Relaxed structures: CsAlC2S6

In CsAlC2S6, every Al atom was replaced by Sc, Ga or In. Each began in the structure of CsAlC2S6, and the atoms and the lattice relaxed within its symmetry.

CsAlC2S6 (R-3), relaxed in r2SCAN:
{"group": "R-3", "cell": {"a": 5.786, "c": 25.375}, "sites": [["Al", "3b", 0, 0, 0.5], ["C", "6c", 0, 0, 0.2202], ["Cs", "3a", 0, 0, 0], ["S", "18f", 0.0162, 0.7125, 0.2227]]}

CsScC2S6 (R-3), relaxed in PBEsol:
{"group": "R-3", "cell": {"a": 5.903, "c": 25.371}, "sites": [["C", "6c", 0, 0, 0.2237], ["Cs", "3a", 0, 0, 0], ["S", "18f", 0.0047, 0.2925, 0.7752], ["Sc", "3b", 0, 0, 0.5]]}

CsGaC2S6 (R-3), relaxed in PBEsol:
{"group": "R-3", "cell": {"a": 5.76, "c": 25.24}, "sites": [["C", "6c", 0, 0, 0.2217], ["Cs", "3a", 0, 0, 0], ["Ga", "3b", 0, 0, 0.5], ["S", "18f", 0.0023, 0.7042, 0.2232]]}

CsInC2S6 (R-3), relaxed in PBEsol:
{"group": "R-3", "cell": {"a": 5.872, "c": 25.916}, "sites": [["C", "6c", 0, 0, 0.2237], ["Cs", "3a", 0, 0, 0], ["In", "3b", 0, 0, 0.5], ["S", "18f", 0.025, 0.3029, 0.7755]]}

CsScC2S6 (R-3), held on the lattice of CsAlC2S6, relaxed in r2SCAN:
{"group": "R-3", "cell": {"a": 5.786, "c": 25.375}, "sites": [["C", "6c", 0, 0, 0.2252], ["Cs", "3a", 0, 0, 0], ["S", "18f", 0.007, 0.7088, 0.7733], ["Sc", "3b", 0, 0, 0.5]]}

CsScC2S6 (R-3), held on the lattice of CsAlC2S6, relaxed in PBEsol:
{"group": "R-3", "cell": {"a": 5.725, "c": 25.044}, "sites": [["C", "6c", 0, 0, 0.2253], ["Cs", "3a", 0, 0, 0], ["S", "18f", 0.0176, 0.711, 0.7741], ["Sc", "3b", 0, 0, 0.5]]}
